Relaxed point defects in SrV2Al20 (Fd-3m)

Each is one defect in a periodic cell, named by the atoms that it adds and removes. Nearby atoms may have rearranged, and its site needn't be the most stable one. Unless it was free, the lattice is the bulk crystal's, which may come from another functional.

One interstitial H atom (Al40HSr2V4), relaxed in r2SCAN with the lattice free:
47
Lattice="-7.2425 0.0191 -7.2425 0.0219 -7.265 -7.2452 -7.2452 -7.265 0.0219" pbc="T T T"
Sr -12.663 -12.709 -12.665
Al -9.742 -11.761 -11.675
Al -11.696 -9.772 -11.698
Al -6.375 -8.374 -11.697
Al -8.348 -6.417 -11.726
Al -9.044 -9.069 -11.055
Al -6.398 -6.418 -9.754
Al -11.673 -11.761 -9.744
Al -7.046 -9.076 -9.055
Al -9.053 -7.078 -9.055
Al -9.042 -11.069 -9.044
Al -11.053 -9.069 -9.046
Al -6.377 -11.708 -8.36
Al -11.724 -6.417 -8.35
Al -6.098 -2.876 -8.183
Al -4.723 -8.109 -8.082
Al -2.772 -6.139 -8.081
Al -8.077 -4.769 -8.079
Al -5.424 -5.459 -7.426
Al -7.324 -14.252 -7.326
V -3.623 -3.627 -7.252
H -7.266 -1.692 -7.268
V -7.241 -7.266 -7.243
Al -9.053 -9.076 -7.048
Al -8.358 -11.708 -6.379
Al -6.396 -9.773 -6.398
Al -11.695 -8.374 -6.377
Al -9.752 -6.418 -6.4
Al -2.787 -8.111 -6.117
Al -8.181 -2.876 -6.1
Al -5.426 -7.452 -5.428
Al -7.424 -5.459 -5.426
Al -3.431 -5.439 -5.426
Al -5.429 -3.444 -5.431
Al -8.08 -8.109 -4.725
Al -2.774 -2.781 -4.728
V -3.615 -7.265 -3.617
Al -0.029 -3.661 -3.649
V -7.25 -3.627 -3.625
Al -3.607 0.009 -3.609
Al -5.424 -5.439 -3.433
Al -6.115 -8.111 -2.789
Al -8.079 -6.139 -2.774
Al -2.77 -4.755 -2.772
Al -4.726 -2.781 -2.776
Sr -1.772 -1.808 -1.774
Al -3.647 -3.661 -0.031
